Relaxed surfaces of Sb2La5Si2Os2O3Br (Amm2)

Miller indices refer to the conventional cell with roughly a = 4.2 Å, b = 4.2 Å, c = 76.0 Å. A slab's termination, or an adsorbate's site, needn't be the most stable one. Unless it was free, the lattice is the bulk crystal's, which may come from another functional.

A (013) slab (6 Br, 30 La, 18 O, 12 Os, 12 Sb and 12 Si atoms), relaxed in r2SCAN+rVV10 with the first 30 atoms held:
90
Lattice="4.1744 0 0 0 38.3013 0 0 0 27.6171" pbc="T T F"
La 2.087 24.95 11.956
Si 0 37.502 11.992
O 0 23.825 12.143
La 0 10.822 12.183
Os 2.087 36.401 12.175
O 2.087 9.651 12.377
Br 2.087 21.23 12.575
La 0 33.91 12.59
Sb 0 6.261 12.942
Os 2.087 31.411 13.006
La 2.087 17.765 13.152
Si 0 30.296 13.191
O 0 16.625 13.342
Sb 0 27.44 13.667
La 2.087 0.896 13.835
Sb 2.087 13.307 13.894
O 2.087 24.172 14.211
Os 0 36.746 14.243
O 0 10 14.445
La 0 22.986 14.408
Si 2.087 35.611 14.432
La 2.087 8.889 14.63
Si 2.087 32.889 14.885
Br 0 19.608 14.971
Os 0 31.747 15.075
La 2.087 5.146 15.253
O 2.087 16.971 15.41
La 2.087 29.333 15.477
La 0 15.809 15.603
Sb 0 2.693 15.661
Si 0 36.16 7.691
La 2.087 24.539 8.084
O 0 23.566 8.172
La 0 32.977 8.153
Os 2.087 35.23 8.157
O 2.087 10.019 8.27
Br 2.087 20.522 8.3
La 0 11.009 8.477
Si 0 29.74 8.874
Os 2.087 30.837 8.935
O 0 16.409 9.161
La 2.087 17.385 9.182
Sb 0 26.961 9.255
La 2.087 38.029 9.511
Sb 0 5.939 10.015
O 2.087 23.511 10.091
Os 0 35.887 10.108
La 2.087 8.518 10.232
O 0 9.581 10.191
La 0 22.306 10.161
Si 2.087 34.761 10.434
Sb 2.087 12.821 10.524
Si 2.087 32.252 10.797
Br 0 19.056 10.942
Os 0 31.092 10.938
Sb 0 1.736 11.173
O 2.087 16.432 11.227
La 2.087 28.703 11.178
La 0 15.248 11.37
La 2.087 4.139 11.459
Si 0 38.166 16.136
La 2.087 25.625 16.175
La 0 11.541 16.297
O 0 24.498 16.297
Os 2.087 37.066 16.319
O 2.087 10.309 16.459
Br 2.087 21.816 16.602
La 0 34.627 16.791
Os 2.087 32.125 17.142
Sb 0 6.938 17.166
Si 0 31 17.307
O 0 17.343 17.448
La 2.087 18.462 17.359
Sb 2.087 13.897 17.527
Sb 0 28.327 17.995
La 2.087 1.395 18.218
O 2.087 24.482 18.313
Os 0 37.309 18.317
La 0 23.489 18.352
La 2.087 9.555 18.536
O 0 10.445 18.456
Si 2.087 36.257 18.644
Os 0 32.501 19.133
Si 2.087 33.633 19.093
Br 0 20.387 19.208
La 2.087 5.451 19.317
La 0 16.115 19.299
O 2.087 17.087 19.357
La 2.087 30.371 19.58
Sb 0 3.281 19.834

A (100) slab (6 Br, 30 La, 18 O, 12 Os, 12 Sb and 12 Si atoms), relaxed in r2SCAN+rVV10 with the first 30 atoms held:
90
Lattice="4.1929 0 0 2.0965 37.7814 0 0 0 26.076" pbc="T T F"
Sb 4.193 0.062 11.994
Si 4.193 2.904 11.994
Os 2.096 4.02 11.994
La 4.193 6.546 11.994
Os 2.096 9.088 11.994
Si 4.193 10.209 11.994
Sb 4.193 13.105 11.994
O 2.096 16.421 11.994
La 4.193 17.62 11.994
Br 4.193 21.044 11.994
O 2.096 23.72 11.994
La 4.193 24.896 11.994
La 4.193 29.254 11.994
O 2.096 30.436 11.994
Sb 4.193 33.878 11.994
La 2.096 1.535 14.082
Os 4.193 4.02 14.082
Si 2.096 5.17 14.082
Si 2.096 7.93 14.082
Os 4.193 9.079 14.082
La 2.096 11.535 14.082
La 2.096 15.28 14.082
O 4.193 16.418 14.082
Br 2.096 19.052 14.082
La 2.096 22.564 14.082
O 4.193 23.717 14.082
Sb 2.096 27.083 14.082
O 4.193 30.44 14.082
La 2.096 31.562 14.082
La 2.096 35.356 14.082
Sb 4.193 0.605 7.389
Sb 4.193 12.731 7.542
La 4.193 6.578 7.622
Si 4.193 3.216 7.661
Si 4.193 10.049 7.712
Br 4.193 20.883 7.707
Os 2.096 4.285 7.863
Os 2.096 8.954 7.882
O 2.096 16.712 7.934
La 4.193 17.679 8.021
O 2.096 23.853 8.025
O 2.096 30.206 7.963
La 4.193 24.801 8.104
La 4.193 29.245 8.082
Sb 4.193 33.859 8.925
La 2.096 35.966 9.572
La 2.096 1.74 9.789
La 2.096 11.407 9.812
Sb 2.096 27.039 9.794
Os 4.193 4.123 9.911
Si 2.096 7.864 9.949
Os 4.193 9.017 9.913
La 2.096 15.244 9.854
O 4.193 16.398 9.907
La 2.096 22.432 9.883
La 2.096 31.573 9.934
Si 2.096 5.277 9.965
Br 2.096 19.093 10.034
O 4.193 23.601 9.959
O 4.193 30.396 9.966
Br 4.193 20.904 16.045
O 2.096 16.437 16.14
Si 4.193 2.971 16.175
Os 2.096 4.061 16.19
La 4.193 6.525 16.245
Os 2.096 9.019 16.195
Si 4.193 10.124 16.197
La 4.193 17.643 16.233
O 2.096 23.471 16.224
La 4.193 29.314 16.154
O 2.096 30.561 16.162
La 4.193 24.649 16.29
Sb 4.193 33.875 16.258
Sb 4.193 0.214 16.354
Sb 4.193 12.912 16.531
Sb 2.096 27.012 16.992
La 2.096 15.218 18.015
O 4.193 16.15 18.041
La 2.096 35.528 18.036
La 2.096 22.21 18.095
La 2.096 31.556 18.133
Os 4.193 4.12 18.211
Os 4.193 8.887 18.203
O 4.193 30.646 18.182
O 4.193 23.168 18.267
Si 2.096 5.215 18.417
Si 2.096 7.801 18.418
Br 2.096 19.02 18.426
La 2.096 2.1 18.512
La 2.096 10.863 18.542
